Relaxed structures from a DFT study of HCl adsorbed on Mo(321)

They can include metastable forms and reference structures, such as a clean host or a free molecule. Learned potentials proposed many of the starting structures, and made any amorphous part.

A slab (ClHMo66), relaxed in rev-vdW-DF2 with the first 30 atoms held:
68
Lattice="9.9571 0 0 -1.9914 11.1768 0 0 0 25" pbc="T T F"
Mo 0 0 6
Mo 7.966 1.863 6
Mo 5.974 3.726 6
Mo 3.983 5.588 6
Mo 1.991 7.451 6
Mo 0 9.314 6
Mo 2.987 0.532 6.841
Mo 0.996 2.395 6.841
Mo 8.961 4.258 6.841
Mo 6.97 6.121 6.841
Mo 4.978 7.983 6.841
Mo 2.987 9.846 6.841
Mo 5.974 1.065 7.683
Mo 3.983 2.927 7.683
Mo 1.991 4.79 7.683
Mo 0 6.653 7.683
Mo 7.966 8.516 7.683
Mo 5.974 10.379 7.683
Mo 8.961 1.597 8.525
Mo 6.97 3.46 8.525
Mo 4.978 5.322 8.525
Mo 2.987 7.185 8.525
Mo 0.996 9.048 8.525
Mo -0.996 10.911 8.525
Mo 3.983 0.266 9.366
Mo 1.991 2.129 9.366
Mo 0 3.992 9.366
Mo 7.966 5.854 9.366
Mo 5.974 7.717 9.366
Mo 3.983 9.58 9.366
Mo 6.992 0.795 10.214
Mo 4.998 2.658 10.214
Mo 3.01 4.52 10.216
Mo 1.009 6.379 10.225
Mo -0.976 8.238 10.221
Mo 6.993 10.112 10.214
Mo 0.039 1.306 11.066
Mo 8.009 3.171 11.068
Mo 6.015 5.037 11.071
Mo 4.016 6.891 11.065
Mo 2.033 8.75 11.073
Mo 0.042 10.619 11.072
Mo 3.022 1.848 11.901
Mo 1.03 3.702 11.902
Mo -0.971 5.579 11.929
Mo 6.979 7.453 11.864
Mo 5.018 9.303 11.895
Mo 3.02 11.157 11.908
Mo 7.983 0.511 12.774
Mo 6 2.379 12.758
Mo 4.007 4.236 12.777
Mo 2.004 6.069 12.78
Mo -0.021 7.958 12.795
Mo 7.981 9.816 12.764
Mo 0.968 1.08 13.479
Mo 8.934 2.96 13.481
Mo 6.949 4.83 13.462
Mo 4.966 6.682 13.468
Mo 2.96 8.512 13.487
Mo 0.972 10.425 13.492
Mo 3.972 1.579 14.225
Mo 1.966 3.423 14.239
Mo 5.972 9.011 14.221
Mo 3.951 10.898 14.216
Mo 0.015 5.241 14.291
Mo 7.931 7.196 14.317
H 1.127 8.664 14.292
Cl -0.832 6.384 16.301

A slab (ClHMo66), relaxed in rev-vdW-DF2 with the first 30 atoms held:
68
Lattice="9.9571 0 0 -1.9914 11.1768 0 0 0 25" pbc="T T F"
Mo 0 0 6
Mo 7.966 1.863 6
Mo 5.974 3.726 6
Mo 3.983 5.588 6
Mo 1.991 7.451 6
Mo 0 9.314 6
Mo 2.987 0.532 6.841
Mo 0.996 2.395 6.841
Mo 8.961 4.258 6.841
Mo 6.97 6.121 6.841
Mo 4.978 7.983 6.841
Mo 2.987 9.846 6.841
Mo 5.974 1.065 7.683
Mo 3.983 2.927 7.683
Mo 1.991 4.79 7.683
Mo 0 6.653 7.683
Mo 7.966 8.516 7.683
Mo 5.974 10.379 7.683
Mo 8.961 1.597 8.525
Mo 6.97 3.46 8.525
Mo 4.978 5.322 8.525
Mo 2.987 7.185 8.525
Mo 0.996 9.048 8.525
Mo -0.996 10.911 8.525
Mo 3.983 0.266 9.366
Mo 1.991 2.129 9.366
Mo 0 3.992 9.366
Mo 7.966 5.854 9.366
Mo 5.974 7.717 9.366
Mo 3.983 9.58 9.366
Mo 6.986 0.79 10.217
Mo 4.994 2.653 10.216
Mo 3.006 4.528 10.212
Mo 1.016 6.385 10.222
Mo -0.971 8.243 10.226
Mo 6.996 10.104 10.22
Mo 0.034 1.304 11.063
Mo 8.003 3.165 11.063
Mo 6.011 5.028 11.066
Mo 4.021 6.894 11.069
Mo 2.037 8.758 11.075
Mo 0.044 10.628 11.075
Mo 2.993 1.871 11.856
Mo 1.029 3.703 11.897
Mo -0.96 5.564 11.906
Mo 7.007 7.429 11.909
Mo 5.021 9.302 11.896
Mo 3.01 11.172 11.93
Mo 7.978 0.505 12.784
Mo 5.975 2.371 12.761
Mo 4.006 4.218 12.771
Mo 2.007 6.074 12.771
Mo 0.008 7.965 12.796
Mo 7.983 9.835 12.77
Mo 0.99 1.093 13.47
Mo 8.925 2.963 13.475
Mo 6.934 4.794 13.474
Mo 4.944 6.672 13.477
Mo 2.977 8.521 13.495
Mo 0.984 10.461 13.476
Mo 2 3.402 14.233
Mo -0.033 5.271 14.227
Mo 7.937 7.134 14.219
Mo 5.94 9.032 14.231
Mo 3.959 1.631 14.32
H 1.152 8.694 14.283
Mo 4.006 10.851 14.284
Cl 5.137 0.799 16.302

A slab (ClHMo66), relaxed in rev-vdW-DF2 with the first 30 atoms held:
68
Lattice="9.9571 0 0 -1.9914 11.1768 0 0 0 25" pbc="T T F"
Mo 0 0 6
Mo 7.966 1.863 6
Mo 5.974 3.726 6
Mo 3.983 5.588 6
Mo 1.991 7.451 6
Mo 0 9.314 6
Mo 2.987 0.532 6.841
Mo 0.996 2.395 6.841
Mo 8.961 4.258 6.841
Mo 6.97 6.121 6.841
Mo 4.978 7.983 6.841
Mo 2.987 9.846 6.841
Mo 5.974 1.065 7.683
Mo 3.983 2.927 7.683
Mo 1.991 4.79 7.683
Mo 0 6.653 7.683
Mo 7.966 8.516 7.683
Mo 5.974 10.379 7.683
Mo 8.961 1.597 8.525
Mo 6.97 3.46 8.525
Mo 4.978 5.322 8.525
Mo 2.987 7.185 8.525
Mo 0.996 9.048 8.525
Mo -0.996 10.911 8.525
Mo 3.983 0.266 9.366
Mo 1.991 2.129 9.366
Mo 0 3.992 9.366
Mo 7.966 5.854 9.366
Mo 5.974 7.717 9.366
Mo 3.983 9.58 9.366
Mo 6.99 0.795 10.214
Mo 5.001 2.658 10.217
Mo 3 4.516 10.225
Mo 1.015 6.375 10.221
Mo -0.973 8.249 10.214
Mo 6.992 10.109 10.214
Mo 0.043 1.308 11.068
Mo 8.006 3.174 11.071
Mo 6.008 5.028 11.065
Mo 4.024 6.887 11.073
Mo 2.033 8.757 11.071
Mo 0.039 10.62 11.066
Mo 3.021 1.839 11.902
Mo 1.02 3.717 11.929
Mo -0.987 5.59 11.864
Mo 7.009 7.44 11.895
Mo 5.012 9.294 11.908
Mo 3.022 11.162 11.901
Mo 7.991 0.516 12.758
Mo 5.999 2.373 12.778
Mo 3.995 4.206 12.779
Mo 1.971 6.096 12.793
Mo 0.015 7.954 12.764
Mo 7.983 9.826 12.774
Mo 0.969 1.097 13.481
Mo 8.94 2.967 13.461
Mo 6.958 4.82 13.467
Mo 4.951 6.65 13.487
Mo 2.963 8.562 13.492
Mo 0.968 10.394 13.479
Mo 3.957 1.561 14.239
Mo 7.964 7.148 14.222
Mo 5.942 9.034 14.216
Mo 3.971 10.893 14.226
Mo 2.005 3.379 14.29
Mo -0.036 5.334 14.318
H 3.118 6.801 14.295
Cl 1.16 4.524 16.302

A slab (ClHMo66), relaxed in rev-vdW-DF2 with the first 30 atoms held:
68
Lattice="9.9571 0 0 -1.9914 11.1768 0 0 0 25" pbc="T T F"
Mo 0 0 6
Mo 7.966 1.863 6
Mo 5.974 3.726 6
Mo 3.983 5.588 6
Mo 1.991 7.451 6
Mo 0 9.314 6
Mo 2.987 0.532 6.841
Mo 0.996 2.395 6.841
Mo 8.961 4.258 6.841
Mo 6.97 6.121 6.841
Mo 4.978 7.983 6.841
Mo 2.987 9.846 6.841
Mo 5.974 1.065 7.683
Mo 3.983 2.927 7.683
Mo 1.991 4.79 7.683
Mo 0 6.653 7.683
Mo 7.966 8.516 7.683
Mo 5.974 10.379 7.683
Mo 8.961 1.597 8.525
Mo 6.97 3.46 8.525
Mo 4.978 5.322 8.525
Mo 2.987 7.185 8.525
Mo 0.996 9.048 8.525
Mo -0.996 10.911 8.525
Mo 3.983 0.266 9.366
Mo 1.991 2.129 9.366
Mo 0 3.992 9.366
Mo 7.966 5.854 9.366
Mo 5.974 7.717 9.366
Mo 3.983 9.58 9.366
Mo 6.992 0.792 10.214
Mo 5.001 2.654 10.217
Mo 3.01 4.516 10.216
Mo 1.017 6.377 10.218
Mo -0.977 8.238 10.218
Mo 6.992 10.101 10.218
Mo 0.038 1.303 11.067
Mo 8.004 3.169 11.068
Mo 6.017 5.032 11.07
Mo 4.023 6.893 11.068
Mo 2.029 8.752 11.068
Mo 0.039 10.614 11.072
Mo 3.023 1.842 11.904
Mo 1.035 3.701 11.904
Mo -0.959 5.568 11.908
Mo 7.007 7.431 11.914
Mo 4.999 9.303 11.882
Mo 3.026 11.156 11.907
Mo 7.992 0.516 12.77
Mo 5.998 2.38 12.771
Mo 4.014 4.245 12.773
Mo 2.02 6.101 12.776
Mo 0.024 7.959 12.784
Mo 7.986 9.832 12.771
Mo 0.964 1.079 13.484
Mo 8.93 2.946 13.48
Mo 6.947 4.816 13.492
Mo 4.961 6.685 13.474
Mo 2.959 8.535 13.476
Mo 0.963 10.399 13.48
Mo 3.959 1.573 14.219
Mo 1.972 3.424 14.219
Mo -0.017 5.291 14.233
Mo 5.939 9.052 14.229
Mo 3.966 10.884 14.223
Mo 7.995 7.125 14.257
Cl 7.607 8.564 16.429
H 7.076 7.813 17.379
